Relaxed surfaces of Ba6AgIn3 (Amm2)

Miller indices refer to the conventional cell with roughly a = 5.2 Å, b = 12.6 Å, c = 12.6 Å. A slab's termination, or an adsorbate's site, needn't be the most stable one. Unless it was free, the lattice is the bulk crystal's, which may come from another functional.

A (122) slab (8 Ag, 48 Ba and 24 In atoms, net moment 4 μB), relaxed in r2SCAN+rVV10 with the first 40 atoms held:
80
Lattice="14.033 0 0 0.3552 17.6699 0 0 0 27.7093" pbc="T T F"
In 6.436 3.408 11.326
In 6.612 12.243 11.328
Ag 13.447 0.952 11.391
Ag 13.633 9.787 11.385
Ba 10.1 2.979 11.532
Ba 10.265 11.811 11.516
Ba 3.087 1.443 11.575
Ba 3.286 10.268 11.601
Ba 14.077 4.343 12.079
Ba 14.253 13.178 12.08
Ba 7.06 0.076 12.212
Ba 7.262 8.91 12.192
Ba 4.061 5.956 12.672
Ba 11.146 7.322 12.724
Ba 4.234 14.779 12.668
Ba 11.316 16.169 12.714
In 7.735 5.482 12.895
In 7.917 14.317 12.891
In 0.816 7.802 12.957
In 0.997 16.637 12.954
Ag 9.198 1.038 14.811
In 2.177 3.494 14.754
Ag 9.368 9.873 14.818
In 2.356 12.329 14.753
Ba 5.83 3.062 14.943
Ba 12.884 1.518 15.028
Ba 13.04 10.363 15.001
Ba 6.02 11.9 14.958
Ba 9.818 4.429 15.506
Ba 9.997 13.264 15.505
Ba 2.827 0.161 15.618
Ba 2.98 8.996 15.638
Ba 13.832 6.029 16.094
Ba 6.881 7.42 16.141
Ba 14.014 14.877 16.099
Ba 7.066 16.242 16.15
In 3.482 5.568 16.318
In 3.655 14.403 16.321
In 10.595 7.888 16.38
In 10.769 16.723 16.383
Ba 0.17 2.853 8.003
In 10.626 3.237 8.005
Ba 0.365 11.711 8.006
In 10.776 12.088 7.989
Ag 3.519 1.087 8.305
Ba 7.203 1.452 8.28
Ag 3.693 9.926 8.322
Ba 7.355 10.285 8.267
Ba 4.332 4.411 8.763
Ba 4.506 13.252 8.76
Ba 11.783 17.566 8.8
Ba 11.558 8.761 8.865
Ba 8.292 5.826 9.315
Ba 8.476 14.673 9.329
In 12.052 5.354 9.4
Ba 1.313 7.39 9.389
In 12.22 14.177 9.404
Ba 1.519 16.217 9.407
In 5.095 7.798 9.524
In 5.278 16.634 9.509
Ag 4.97 1.088 18.12
Ag 5.2 9.894 18.092
In 12.064 12.452 18.249
Ba 8.655 1.537 18.274
Ba 1.594 3.188 18.322
In 11.892 3.597 18.251
Ba 8.863 10.377 18.279
Ba 1.747 12.045 18.355
Ba 5.538 4.401 18.879
Ba 5.703 13.216 18.922
Ba 12.551 0.296 19.044
Ba 12.789 9.149 19.032
Ba 9.686 6.138 19.518
Ba 2.779 7.454 19.508
Ba 9.851 14.952 19.513
Ba 2.952 16.276 19.479
In 13.308 5.691 19.622
In 6.398 7.894 19.618
In 13.478 14.546 19.64
In 6.544 16.735 19.614

A (113) slab (4 Ag, 24 Ba and 12 In atoms, net moment 0.7 μB), relaxed in r2SCAN+rVV10 with the first 16 atoms held:
40
Lattice="10.3904 0 0 -4.8803 12.906 0 0 0 27.4053" pbc="T T F"
Ba 3.83 2.583 11.51
Ba -1.266 6.879 11.499
Ba -1.059 11.128 11.535
In 5.598 5.832 11.884
Ag 1.838 9.217 12.102
Ba 2.801 12.813 12.132
Ba -0.177 3.149 13.17
Ba 2.537 6.214 14.236
In 4.508 0.251 14.334
In 3.501 9.828 14.281
Ba 6.247 3.492 14.68
Ba 6.457 7.727 14.702
Ba -3.936 12.096 14.677
In 2.72 2.427 15.055
Ag -1.042 5.808 15.276
Ba -0.082 9.391 15.271
Ba -2.666 12.647 7.925
In 3.711 3.418 8.125
Ba 6.629 1.473 8.241
In -0.325 6.944 8.155
Ba 6.441 6.076 8.273
Ba 1.727 9.925 8.263
In -1.882 9.248 8.682
Ba 0.086 3.322 8.886
Ag 4.461 12.592 9.118
Ba 2.684 6.392 10.076
In 7.305 3.648 10.902
Ba 5.36 9.635 10.926
In 0.825 0.385 11.123
Ba 2.433 12.576 16.4
Ba -0.303 2.764 17.349
In 0.692 6.428 17.469
In -3.099 9.685 17.634
Ba 3.762 8.771 17.724
Ba 3.424 0.096 17.805
Ag 6.494 2.69 17.919
Ba 3.477 4.384 17.884
In 5.532 11.93 18.12
Ba 7.642 6.059 18.224
Ba -0.266 9.1 19.455

A (111) slab (4 Ag, 24 Ba and 12 In atoms, net moment 0.4 μB), relaxed in r2SCAN+rVV10 with the first 22 atoms held:
40
Lattice="8.7999 0 0 0.2832 10.3865 0 0 0 34.108" pbc="T T F"
In 3.473 5.79 12.263
Ba 7.296 0.15 12.541
Ba 3.081 9.366 13.265
Ag 7.872 3.699 13.552
Ba 4.489 2.947 14.042
In 1.02 1.982 14.623
Ba 5.902 6.857 14.818
Ba 1.528 5.552 15.625
In 5.266 0.008 15.839
Ba 8.868 9.445 16.429
In 3.473 8.667 16.913
Ba 7.307 3.015 17.195
Ba 2.792 1.845 17.919
Ag 7.872 6.58 18.209
Ba 4.489 5.806 18.663
In 1.02 4.856 19.267
Ba 5.922 9.736 19.464
Ba 1.562 8.419 20.278
In 5.266 2.887 20.491
Ba 8.585 1.935 21.078
In 3.19 1.155 21.558
Ba 7.296 5.902 21.836
Ba 7.634 7.991 8.203
Ba 2.992 6.511 8.812
Ba 4.294 0.209 9.26
Ag 7.768 0.848 9.324
In 1.36 9.464 10.062
Ba 6.065 4.002 10.275
Ba 1.459 2.725 11.047
In 5.529 7.587 11.065
Ba 8.861 6.591 11.898
Ba 2.696 4.761 22.508
Ag 7.746 9.566 22.736
Ba 4.497 8.548 23.608
In 0.954 8.033 23.753
Ba 5.675 2.136 24.06
Ba 1.291 1.028 24.829
In 5.348 5.449 25.043
In 3.143 3.966 25.987
Ba 8.744 5.671 26.058

A (211) slab (10 Ag, 60 Ba and 30 In atoms, net moment 1.5 μB), relaxed in r2SCAN+rVV10 with the first 42 atoms held:
100
Lattice="17.6735 0 0 -9.4008 18.4202 0 0 0 30.034" pbc="T T F"
In 0.737 9.406 12.434
In 9.574 9.405 12.438
Ba 7.332 0.603 12.563
Ba 16.179 0.635 12.573
Ba 2.8 1.948 12.98
Ba 11.649 1.943 12.979
In -3.819 11.609 13.122
In 5.018 11.609 13.119
Ba -0.5 12.686 13.439
Ba 8.337 12.677 13.469
In -5.918 13.529 13.714
In 2.918 13.528 13.719
Ba 5.658 4.731 13.845
Ba 14.492 4.75 13.851
Ba 1.28 6.199 14.301
Ba 10.129 6.21 14.305
Ag 7.332 15.885 14.444
Ag -1.505 15.882 14.454
Ba -4.908 16.731 14.711
Ba 3.929 16.731 14.713
In -8.381 17.804 15.048
In 0.455 17.805 15.044
Ba -1.777 9.035 15.182
Ba 7.05 9.002 15.172
Ba 2.518 10.347 15.59
Ba 11.367 10.342 15.589
In 5.3 1.588 15.732
In 14.137 1.588 15.729
Ba 8.619 2.665 16.048
Ba -0.217 2.656 16.079
In 3.2 3.508 16.324
In 12.037 3.507 16.329
Ba -3.464 13.149 16.461
Ba 5.376 13.13 16.455
Ba 0.998 14.599 16.911
Ba 9.847 14.61 16.915
Ag -1.223 5.864 17.054
Ag 7.614 5.861 17.063
Ba 4.211 6.71 17.321
Ba 13.048 6.71 17.322
In 0.737 7.783 17.657
In 9.574 7.784 17.653
Ba -0.38 15.548 8.009
Ba 8.451 15.544 7.995
In -3.427 13.604 8.244
In 5.408 13.601 8.247
In -5.726 15.162 8.695
In 3.117 15.168 8.703
Ba 4.614 18.375 8.848
Ba -4.222 18.359 8.854
In 2.315 2.198 9.619
In 11.165 2.225 9.604
Ag 0.189 0.189 9.719
Ag 9.05 0.217 9.711
Ba -1.792 10.791 10.11
Ba 7.045 10.791 10.119
Ba -0.447 4.646 10.351
Ba 8.391 4.634 10.353
Ba 2.574 12.073 10.436
Ba 11.404 12.075 10.442
In 5.191 3.006 10.546
In 14.034 3.016 10.554
In 3.04 4.845 11.097
In 11.874 4.85 11.106
Ba -3.241 14.902 11.449
Ba 5.597 14.911 11.446
Ba -7.568 16.363 11.675
Ba 1.264 16.369 11.679
Ba 4.099 8.175 11.908
Ba 12.938 8.182 11.902
Ag -1.291 7.545 12.126
Ag 7.553 7.533 12.122
Ba -2.054 17.465 17.617
Ba 6.794 17.491 17.619
Ba 2.631 0.323 18.082
Ba 11.449 0.328 18.077
In -3.804 10.022 18.346
In 5.031 10.015 18.357
Ba -0.419 11.094 18.538
Ba 8.43 11.099 18.53
Ba 5.729 3.072 19.008
Ba 14.564 3.081 19.016
In -5.836 12.161 19.04
In 3.003 12.168 19.065
Ba 1.298 4.627 19.269
Ba 10.134 4.62 19.263
Ag 7.272 14.202 19.541
Ag -1.552 14.2 19.566
Ba 4.065 15.469 20.039
Ba -4.772 15.473 20.095
In 0.305 16.188 20.093
In 9.131 16.178 20.068
Ba -1.874 7.571 20.193
Ba 6.96 7.557 20.182
Ba 2.5 8.896 20.583
Ba 11.346 8.883 20.568
Ba 5.537 11.738 21.453
Ba -3.34 11.756 21.461
Ba 0.976 13.213 21.826
Ba 9.816 13.23 21.809

A (111) slab (4 Ag, 24 Ba and 12 In atoms, net moment 2.2 μB), relaxed in r2SCAN+rVV10 with the first 22 atoms held:
40
Lattice="8.7999 0 0 0.2832 10.3865 0 0 0 34.1126" pbc="T T F"
In 3.473 8.667 12.272
Ba 7.307 3.015 12.554
Ba 2.792 1.845 13.278
Ag 7.872 6.58 13.568
Ba 4.489 5.806 14.022
In 1.02 4.856 14.627
Ba 5.922 9.736 14.823
Ba 1.562 8.419 15.637
In 5.266 2.887 15.85
Ba 8.585 1.935 16.437
In 3.19 1.155 16.917
Ba 7.296 5.902 17.195
Ba 2.798 4.731 17.92
Ag 7.872 9.451 18.207
Ba 4.489 8.699 18.697
In 1.02 7.734 19.278
Ba 5.618 2.223 19.472
Ba 1.245 0.918 20.28
In 5.266 5.76 20.494
Ba 8.585 4.811 21.083
In 3.19 4.033 21.567
Ba 7.307 8.767 21.85
Ba 7.356 0.492 8.208
Ba 3.004 9.408 8.818
Ba 4.308 3.094 9.296
Ag 7.766 3.735 9.341
In 1.077 1.967 10.067
Ba 6.079 6.892 10.29
Ba 1.448 5.61 11.048
In 5.255 0.078 11.075
Ba 8.876 9.474 11.897
Ba 2.67 7.619 22.525
Ag 7.477 2.053 22.764
Ba 4.219 1.081 23.567
In 0.688 0.494 23.764
Ba 5.671 5.087 24.055
Ba 1.233 3.89 24.837
In 5.212 8.374 25.089
In 3.043 6.838 26.021
Ba 8.664 8.558 26.065

A (113) slab (4 Ag, 24 Ba and 12 In atoms, net moment 0.9 μB), relaxed in r2SCAN+rVV10 with the first 16 atoms held:
40
Lattice="10.3904 0 0 -4.8803 12.906 0 0 0 27.4367" pbc="T T F"
Ba 6.247 3.492 11.525
Ba 6.457 7.727 11.547
Ba -3.936 12.096 11.523
In 2.72 2.427 11.9
Ag -1.042 5.808 12.121
Ba -0.082 9.391 12.116
Ba 2.442 12.634 13.201
Ba -0.349 2.809 14.236
In 0.628 6.429 14.291
In -3.249 9.754 14.349
Ba 3.375 0.076 14.68
Ba 3.581 4.324 14.716
Ba 3.59 8.686 14.691
In 5.358 11.934 15.065
Ag 6.478 2.413 15.283
Ba 7.442 6.009 15.312
Ba 4.744 9.148 7.901
In -4.182 12.753 8.064
In 7.176 3.489 8.159
Ba 3.585 2.627 8.293
Ba -1.165 6.465 8.288
Ba -1.174 10.953 8.297
In 5.621 5.803 8.725
Ba 2.661 12.785 8.907
Ag 1.526 9.108 9.143
Ba -0.186 2.904 10.03
In 4.427 0.233 10.932
Ba 2.468 6.196 10.942
In 3.437 9.886 11.116
Ba -0.432 9.181 16.411
Ba 2.334 12.288 17.352
In 8.211 3.031 17.495
Ba 0.864 5.393 17.749
In 4.413 6.294 17.65
Ba 6.069 9.625 17.81
Ba 0.627 1.01 17.881
Ag -1.261 12.194 17.93
In 2.672 8.531 18.134
Ba 4.769 2.664 18.229
Ba 7.233 5.704 19.485
